Relaxed structures: Fm-3m NdSb(100) on Pm-3m BaSnO3(100)

4 cells of NdSb(100) on 5 of BaSnO3(100), with [01-1] along [012]; the film is strained by +2.1% and +2.1% in the plane and −0.3% along its normal. The learned potential PET-MAD placed the film on the substrate, for up to three pairs of terminations. DFT then relaxed up to 6 Å on each side of the interface, with the rest of the substrate held and the rest of the film rigid, and the same atoms of each slab alone.

The interface (25 Ba, 16 Nd, 75 O, 16 Sb and 25 Sn atoms), relaxed in r2SCAN+rVV10:
157
Lattice="4.1233 8.2465 0 -8.2465 4.1233 0 0 0 44.8" pbc="T T F"
O -2.065 2.06 6.735
O -6.188 6.183 6.735
O -2.065 6.183 6.735
O 2.059 6.183 6.735
O -2.065 10.307 6.735
Ba -8.245 4.122 6.859
Ba -4.122 4.122 6.859
Ba 0.001 4.122 6.859
Ba -4.122 8.245 6.859
Ba 0.001 8.245 6.859
Sn -2.063 2.059 8.774
O 0 2.06 8.795
O -6.184 4.122 8.796
O -2.061 4.122 8.796
Sn -6.186 6.183 8.774
O -4.123 6.183 8.795
Sn -2.063 6.183 8.774
O 0 6.183 8.795
Sn 2.061 6.183 8.774
O -6.184 8.245 8.796
O -2.061 8.245 8.796
O 2.062 8.245 8.796
O -4.123 10.307 8.795
Sn -2.063 10.306 8.774
O 0 10.307 8.795
O -2.063 2.062 10.845
O -6.186 6.185 10.845
O -2.063 6.185 10.845
O 2.061 6.185 10.845
O -2.063 10.309 10.845
Ba -4.126 4.12 10.874
Ba -0.003 4.12 10.874
Ba -4.126 8.244 10.874
Ba -0.002 8.244 10.874
Ba 4.121 8.244 10.874
O -4.123 2.062 12.908
Sn -2.062 2.062 12.908
O 0 2.062 12.908
O -6.185 4.123 12.908
O -2.062 4.123 12.908
O 2.062 4.123 12.908
Sn -6.185 6.185 12.908
O -4.123 6.185 12.908
Sn -2.062 6.185 12.908
O 0 6.185 12.908
Sn 2.062 6.185 12.908
O -2.062 8.247 12.908
O 2.062 8.246 12.908
O -4.123 10.308 12.908
Sn -2.062 10.308 12.908
Ba 0 0 14.97
O -2.062 2.062 14.97
Ba -4.123 4.123 14.97
Ba 0 4.123 14.97
O -6.185 6.185 14.97
O -2.062 6.185 14.97
O 2.062 6.185 14.97
Ba -4.123 8.246 14.97
Ba 0 8.246 14.97
O -2.062 10.308 14.97
O -4.123 2.062 17.031
Sn -2.062 2.062 17.031
O 0 2.062 17.031
O -6.185 4.123 17.031
O -2.062 4.123 17.031
O 2.062 4.123 17.031
Sn -6.185 6.185 17.031
O -4.123 6.185 17.031
Sn -2.062 6.185 17.031
O 0 6.185 17.031
Sn 2.062 6.185 17.031
O -2.062 8.247 17.031
O 2.062 8.246 17.031
O -4.123 10.308 17.031
Sn -2.062 10.308 17.031
Ba 0 0 19.093
O -2.062 2.062 19.093
Ba -4.123 4.123 19.093
Ba 0 4.123 19.093
O -6.185 6.185 19.093
O -2.062 6.185 19.093
O 2.062 6.185 19.093
Ba -4.123 8.246 19.093
Ba 0 8.246 19.093
O -2.062 10.308 19.093
O -0.013 2.054 21.137
O -6.178 4.11 21.136
O -2.061 4.123 21.149
O 2.054 4.137 21.136
Sn -6.185 6.185 21.109
O -4.109 6.192 21.135
O -4.123 10.308 21.149
Sn -2.062 2.062 21.167
Sn -2.061 6.185 21.167
O 0.001 6.19 21.166
Sn 2.062 6.185 21.167
O -2.056 8.246 21.166
O 2.057 8.247 21.166
Sn -2.062 10.308 21.167
O 0 10.303 21.166
O -6.182 6.185 23.074
Ba -4.103 4.106 23.204
Ba -0.019 4.142 23.204
Ba 0.001 8.246 23.216
Ba 4.105 8.226 23.204
Ba -4.104 8.266 23.205
O -2.093 2.108 23.266
O -2.032 6.139 23.268
O 2.108 6.215 23.267
O -2.106 10.278 23.267
O 0.045 2.06 24.972
O -6.183 4.168 24.977
O -4.168 6.186 24.98
O -6.186 8.202 24.976
Sn -6.185 6.185 25.053
Sn -1.934 2.007 25.354
Sn 2.008 6.058 25.356
Sn -2.187 6.24 25.356
O -0.113 6.373 25.36
O 1.875 8.132 25.36
O -1.871 8.361 25.361
O 0.116 10.12 25.36
Sn -2.005 10.435 25.355
O -2.059 4.123 25.715
O -4.122 10.307 25.715
Nd 0.003 8.247 26.963
Sb -1.034 1.131 28.133
Sb -5.248 3.081 28.134
Nd -2.053 4.122 28.089
Sb 1.137 5.164 28.135
Sb -3.073 7.115 28.136
Nd -4.118 10.308 28.089
Nd -6.175 6.184 28.423
Nd -1.102 1.031 31.343
Nd -5.147 3.009 31.343
Nd 1.043 5.233 31.343
Nd -3.002 7.211 31.344
Sb 0.009 8.244 31.322
Sb -2.053 4.121 31.353
Sb -6.176 6.183 31.399
Sb -4.114 10.306 31.353
Sb -1.025 1.029 34.506
Sb -5.148 3.091 34.506
Nd -2.048 4.12 34.531
Sb 1.037 5.152 34.506
Nd -6.171 6.182 34.531
Sb -3.087 7.214 34.506
Nd 0.013 8.243 34.531
Nd -4.11 10.305 34.531
Nd -1.02 1.031 37.666
Nd -5.144 3.093 37.666
Nd 1.041 5.154 37.666
Nd -3.082 7.216 37.666
Sb -2.054 4.123 37.826
Sb -6.178 6.185 37.826
Sb 0.007 8.247 37.826
Sb -4.116 10.308 37.826

The strained slab of Fm-3m NdSb(100) alone (16 Nd and 16 Sb atoms), relaxed in r2SCAN+rVV10:
32
Lattice="4.1233 8.2465 0 -8.2465 4.1233 0 0 0 23.04" pbc="T T F"
Sb -1.02 1.026 6.73
Sb -5.143 3.088 6.73
Sb 1.042 5.149 6.73
Sb -3.081 7.211 6.73
Nd -2.05 4.118 6.904
Nd -6.173 6.18 6.904
Nd 0.012 8.242 6.903
Nd -4.111 10.303 6.904
Nd -1.018 1.022 9.946
Nd -5.141 3.083 9.946
Nd 1.044 5.145 9.946
Nd -3.08 7.207 9.946
Sb -2.049 4.115 9.995
Sb -6.172 6.176 9.995
Sb 0.012 8.238 9.995
Sb -4.111 10.3 9.995
Sb -1.021 1.017 13.135
Sb -5.145 3.079 13.135
Sb 1.04 5.14 13.135
Sb -3.083 7.202 13.135
Nd -2.045 4.108 13.161
Nd -6.168 6.17 13.161
Nd 0.017 8.231 13.161
Nd -4.106 10.293 13.161
Nd -1.017 1.019 16.295
Nd -5.14 3.081 16.295
Nd 1.045 5.143 16.295
Nd -3.078 7.204 16.295
Sb -2.051 4.112 16.456
Sb -6.174 6.173 16.456
Sb 0.011 8.235 16.456
Sb -4.113 10.297 16.456

The interface (25 Ba, 16 Nd, 75 O, 16 Sb and 25 Sn atoms), relaxed in r2SCAN+rVV10:
157
Lattice="4.1233 8.2465 0 -8.2465 4.1233 0 0 0 46.08" pbc="T T F"
Sn -2.063 2.06 7.089
O -0.001 2.059 7.07
O -6.182 4.122 7.07
O -2.059 4.122 7.07
Sn -6.187 6.184 7.089
O -4.124 6.182 7.07
Sn -2.063 6.184 7.089
O -0.001 6.182 7.07
Sn 2.06 6.184 7.089
O -6.182 8.245 7.07
O -2.059 8.245 7.07
O 2.064 8.245 7.07
O -4.124 10.306 7.07
Sn -2.063 10.307 7.089
O -0.001 10.306 7.07
O -2.062 2.061 9.115
Ba -4.125 4.12 9.062
Ba -0.002 4.12 9.062
O -6.185 6.184 9.115
O -2.062 6.184 9.115
O 2.062 6.184 9.115
Ba -4.125 8.243 9.062
Ba -0.002 8.243 9.062
Ba 4.122 8.243 9.062
O -2.062 10.307 9.115
O -4.123 2.061 11.171
Sn -2.061 2.06 11.177
O 0.001 2.061 11.171
O -6.183 4.122 11.172
O -2.059 4.122 11.172
Sn -6.184 6.183 11.177
O -4.123 6.184 11.171
Sn -2.061 6.183 11.177
O 0.001 6.184 11.171
Sn 2.062 6.183 11.177
O -6.183 8.245 11.172
O -2.059 8.245 11.172
O 2.064 8.245 11.172
O -4.122 10.308 11.171
Sn -2.061 10.306 11.177
Ba 0 0 13.232
O -2.062 2.062 13.232
Ba -4.123 4.123 13.232
Ba 0 4.123 13.232
O -6.185 6.185 13.232
O -2.062 6.185 13.232
O 2.062 6.185 13.232
Ba -4.123 8.246 13.232
Ba 0 8.246 13.232
O -2.062 10.308 13.232
O -4.123 2.062 15.293
Sn -2.062 2.062 15.293
O 0 2.062 15.293
O -6.185 4.123 15.293
O -2.062 4.123 15.293
O 2.062 4.123 15.293
Sn -6.185 6.185 15.293
O -4.123 6.185 15.293
Sn -2.062 6.185 15.293
O 0 6.185 15.293
Sn 2.062 6.185 15.293
O -2.062 8.247 15.293
O 2.062 8.246 15.293
O -4.123 10.308 15.293
Sn -2.062 10.308 15.293
Ba 0 0 17.355
O -2.062 2.062 17.355
Ba -4.123 4.123 17.355
Ba 0 4.123 17.355
O -6.185 6.185 17.355
O -2.062 6.185 17.355
O 2.062 6.185 17.355
Ba -4.123 8.246 17.355
Ba 0 8.246 17.355
O -2.062 10.308 17.355
O -4.123 2.062 19.416
Sn -2.062 2.062 19.416
O 0 2.062 19.416
O -6.185 4.123 19.416
O -2.062 4.123 19.416
O 2.062 4.123 19.416
Sn -6.185 6.185 19.416
O -4.123 6.185 19.416
Sn -2.062 6.185 19.416
O 0 6.185 19.416
Sn 2.062 6.185 19.416
O -2.062 8.247 19.416
O 2.062 8.246 19.416
O -4.123 10.308 19.416
Sn -2.062 10.308 19.416
Ba -4.123 4.12 21.45
Ba 0.001 4.108 21.45
Ba -0.003 0.007 21.45
O -2.028 2.051 21.503
O -2.122 6.145 21.465
O -6.217 6.194 21.503
O 2.063 6.178 21.473
Ba -4.141 8.23 21.455
Ba 0.017 8.257 21.455
O -2.007 10.338 21.464
O 0.022 6.177 23.39
O -2.064 8.24 23.408
O -4.148 10.297 23.4
O -6.186 4.124 23.506
O -2.062 4.109 23.52
Sn -2.044 6.187 23.504
Sn 2.06 6.176 23.527
Sn -2.08 10.294 23.501
O -4.095 2.058 23.605
Sn -2.045 2.09 23.611
Sn -6.202 6.141 23.611
O -4.152 6.172 23.617
O -6.173 8.17 23.638
O 2.053 8.306 23.62
O 0 2.055 23.71
Ba -4.125 4.112 25.458
Ba 0.047 4.287 25.492
O 2.05 6.18 25.519
O -1.929 6.256 25.488
Ba -4.037 8.198 25.498
Ba -0.074 8.28 25.492
O -2.186 10.232 25.484
Ba -4.177 12.188 25.486
O -2.077 2.339 25.937
O -6.182 5.846 25.947
Nd -2.097 2.706 28.27
Nd -6.17 5.434 28.274
Sb -3.1 6.159 28.668
Sb -1.049 10.211 28.665
Sb 1.018 4.171 28.813
Sb 3.079 8.082 28.806
Nd -0.065 7.127 29.094
Nd -4.085 9.246 29.102
Sb -2.074 3.016 31.9
Sb -6.2 5.09 31.901
Nd -3.151 6.048 31.939
Nd -0.999 10.303 31.94
Nd 0.987 3.992 31.985
Nd 3.108 8.237 31.984
Sb -0.027 7.142 32.075
Sb -4.124 9.21 32.078
Sb 1.013 4.052 35.145
Sb -3.11 6.114 35.145
Sb 3.075 8.176 35.145
Sb -1.048 10.237 35.145
Nd -2.072 3.02 35.171
Nd -6.195 5.082 35.171
Nd -0.01 7.143 35.171
Nd -4.133 9.205 35.171
Nd 1.018 4.054 38.305
Nd -3.105 6.116 38.305
Nd 3.079 8.178 38.305
Nd -1.044 10.239 38.305
Sb -2.078 3.024 38.466
Sb -6.201 5.085 38.466
Sb -0.016 7.147 38.466
Sb -4.14 9.209 38.466
